Relaxed structures: Fm-3m TiN(100) on F-43m GaSb(100)

4 cells of TiN(100) on 2 of GaSb(100), with [01-1] along [001]; the film is strained by +2.1% and +2.1% in the plane and −0.6% along its normal. The learned potential PET-MAD placed the film on the substrate, for up to three pairs of terminations. DFT then relaxed up to 6 Å on each side of the interface, with the rest of the substrate held and the rest of the film rigid, and the same atoms of each slab alone.

The interface (16 Ga, 24 N, 16 Sb and 24 Ti atoms), relaxed in r2SCAN+rVV10:
80
Lattice="4.3202 4.3202 0 -4.3202 4.3202 0 0 0 50.4" pbc="T T F"
Ga -4.312 4.32 7.666
Sb -1.821 4.32 7.781
Sb 1.836 4.323 7.785
Ga -2.161 2.16 9.391
Ga 2.159 2.159 9.388
Sb 0 2.151 10.962
Sb -0.001 6.491 10.962
Ga 0 0 12.481
Ga 0 4.32 12.481
Sb -2.16 4.32 14.008
Sb 2.16 4.32 14.008
Ga -2.16 2.16 15.536
Ga 2.16 2.16 15.536
Sb 0 2.16 17.063
Sb 0 6.48 17.063
Ga 0 0 18.591
Ga 0 4.32 18.591
Sb -2.16 4.32 20.118
Sb 2.16 4.32 20.118
Ga -2.16 2.16 21.646
Ga 2.16 2.16 21.646
Sb 0 2.16 23.173
Sb 0 6.48 23.173
Ga 0 0 24.701
Ga 0 4.32 24.701
Sb -2.144 4.32 26.225
Sb 2.143 4.32 26.227
Ga 2.158 2.159 27.764
Ga 2.159 6.481 27.765
Sb -0.002 1.859 29.303
Sb -0.003 6.781 29.303
Ga 0.015 4.32 30.153
Ti -0.004 2.066 32.249
N 2.157 2.16 32.228
N -0.005 4.321 32.175
N 4.317 4.321 32.249
N 2.157 6.481 32.228
Ti -0.003 6.575 32.249
Ti -2.196 4.321 32.313
Ti 2.191 4.32 32.312
N -0.003 2.163 34.291
Ti 2.156 2.161 34.315
N -2.156 4.321 34.284
Ti -0.002 4.321 34.283
N 2.149 4.321 34.284
Ti 4.316 4.321 34.348
N -0.003 6.479 34.291
Ti 2.157 6.48 34.315
Ti -0.003 2.161 36.384
N 2.158 2.161 36.418
Ti -2.168 4.321 36.382
N -0.003 4.321 36.402
Ti 2.162 4.321 36.382
N 4.317 4.321 36.428
Ti -0.003 6.48 36.384
N 2.158 6.481 36.419
N -0.001 2.161 38.483
Ti 2.156 2.161 38.509
N -2.161 4.321 38.483
Ti -0.004 4.322 38.509
N 2.159 4.321 38.483
Ti 4.317 4.322 38.509
N -0.001 6.481 38.483
Ti 2.156 6.482 38.509
Ti -0.002 2.159 40.577
N 2.159 2.159 40.597
Ti -2.163 4.319 40.577
N -0.001 4.319 40.597
Ti 2.158 4.32 40.577
N 4.319 4.319 40.597
Ti -0.002 6.48 40.577
N 2.159 6.479 40.597
Ti 0 4.318 42.557
Ti -2.16 6.479 42.557
Ti 2.16 6.479 42.557
Ti 0 8.639 42.557
N 0 2.161 42.719
N -2.16 4.321 42.719
N 2.161 4.321 42.719
N 0 6.481 42.719

The strained slab of Fm-3m TiN(100) alone (24 N and 24 Ti atoms), relaxed in r2SCAN+rVV10:
48
Lattice="4.3202 4.3202 0 -4.3202 4.3202 0 0 0 24" pbc="T T F"
N -0.002 0.002 6.734
N -2.162 2.162 6.734
N 2.159 2.163 6.734
N -0.002 4.323 6.734
Ti -0.002 2.161 6.887
Ti -2.162 4.322 6.888
Ti 2.158 4.322 6.888
Ti -0.001 6.483 6.888
N -0.002 2.162 8.848
N -2.162 4.322 8.847
N 2.158 4.322 8.847
N -0.002 6.482 8.847
Ti -0.002 0.003 8.88
Ti -2.161 2.163 8.88
Ti 2.158 2.162 8.88
Ti -0.002 4.322 8.88
Ti -0.002 2.162 10.933
Ti -2.162 4.322 10.933
Ti 2.158 4.323 10.933
Ti -0.002 6.483 10.933
N -0.002 0.002 10.976
N -2.162 2.163 10.976
N 2.159 2.163 10.976
N -0.002 4.322 10.976
N 0 2.163 13.036
N -2.16 4.323 13.036
N 2.16 4.323 13.036
N 0 6.483 13.036
Ti -0.003 0.003 13.062
Ti -2.163 2.163 13.062
Ti 2.157 2.163 13.062
Ti -0.003 4.323 13.062
Ti -0.002 2.161 15.13
Ti -2.162 4.321 15.13
Ti 2.158 4.321 15.13
Ti -0.002 6.481 15.13
N -0.001 0.001 15.15
N -2.161 2.161 15.15
N 2.16 2.161 15.15
N -0.001 4.321 15.15
Ti 0 0 17.111
Ti -2.16 2.16 17.111
Ti 2.161 2.16 17.111
Ti 0 4.32 17.111
N 0.001 2.163 17.272
N -2.159 4.323 17.272
N 2.161 4.323 17.272
N 0.001 6.483 17.272

The interface (16 Ga, 24 N, 16 Sb and 24 Ti atoms), relaxed in r2SCAN+rVV10:
80
Lattice="4.3202 4.3202 0 -4.3202 4.3202 0 0 0 50.4" pbc="T T F"
Sb 2.071 4.321 6.857
Ga 2.164 2.728 8.842
Ga 2.168 5.904 8.845
Sb 0.003 2.159 10.266
Sb 0.004 6.491 10.262
Ga -4.298 4.324 11.817
Ga -0.023 4.326 11.806
Sb -2.16 4.32 13.346
Sb 2.16 4.32 13.346
Ga -2.16 2.16 14.874
Ga 2.16 2.16 14.874
Sb 0 2.16 16.401
Sb 0 6.48 16.401
Ga 0 0 17.928
Ga 0 4.32 17.928
Sb -2.16 4.32 19.456
Sb 2.16 4.32 19.456
Ga -2.16 2.16 20.983
Ga 2.16 2.16 20.983
Sb 0 2.16 22.511
Sb 0 6.48 22.511
Ga 0 0 24.038
Ga 0 4.32 24.038
Sb -2.16 4.32 25.566
Sb 2.16 4.32 25.566
Ga -2.155 2.185 27.086
Ga -2.155 6.456 27.099
Sb -0.006 2.151 28.646
Sb 0.017 6.472 28.646
Ga 0.574 4.331 30.224
Ga 3.766 4.331 30.226
Sb -2.149 3.801 30.847
N 0.026 2.064 33.047
Ti 0.064 4.239 33.046
N -0.001 6.384 33.047
Ti -0.04 8.562 33.046
N 2.172 4.233 33.069
N -2.148 4.271 33.07
Ti 2.171 6.325 33.075
Ti -2.147 6.437 33.134
Ti -0.006 2.068 35.133
Ti -2.147 4.222 35.114
N 0.017 4.229 35.111
N -2.148 6.392 35.104
Ti 0.03 6.388 35.133
N 2.172 6.397 35.1
N 0.008 8.549 35.111
Ti 2.173 4.232 35.156
N 0.013 2.072 37.24
N -2.148 4.23 37.227
Ti 0.001 4.231 37.212
N 2.172 4.233 37.25
Ti -2.147 6.395 37.204
N 0.013 6.392 37.24
Ti 2.173 6.39 37.212
Ti 0.023 8.552 37.212
Ti 0.012 2.073 39.334
Ti -2.148 4.233 39.334
N 0.015 4.232 39.308
Ti 2.172 4.233 39.334
N -2.145 6.392 39.308
Ti 0.012 6.393 39.334
N 2.175 6.392 39.308
N 0.015 8.552 39.308
N 0.014 2.071 41.422
N -2.146 4.231 41.422
Ti 0.013 4.231 41.402
N 2.175 4.231 41.422
Ti -2.147 6.391 41.402
N 0.015 6.391 41.422
Ti 2.174 6.391 41.402
Ti 0.013 8.551 41.402
Ti 0.015 2.07 43.383
Ti -2.145 4.23 43.383
Ti 2.175 4.23 43.383
Ti 0.015 6.39 43.383
N 0.016 4.233 43.544
N -2.144 6.393 43.544
N 2.176 6.393 43.544
N 0.016 8.553 43.544
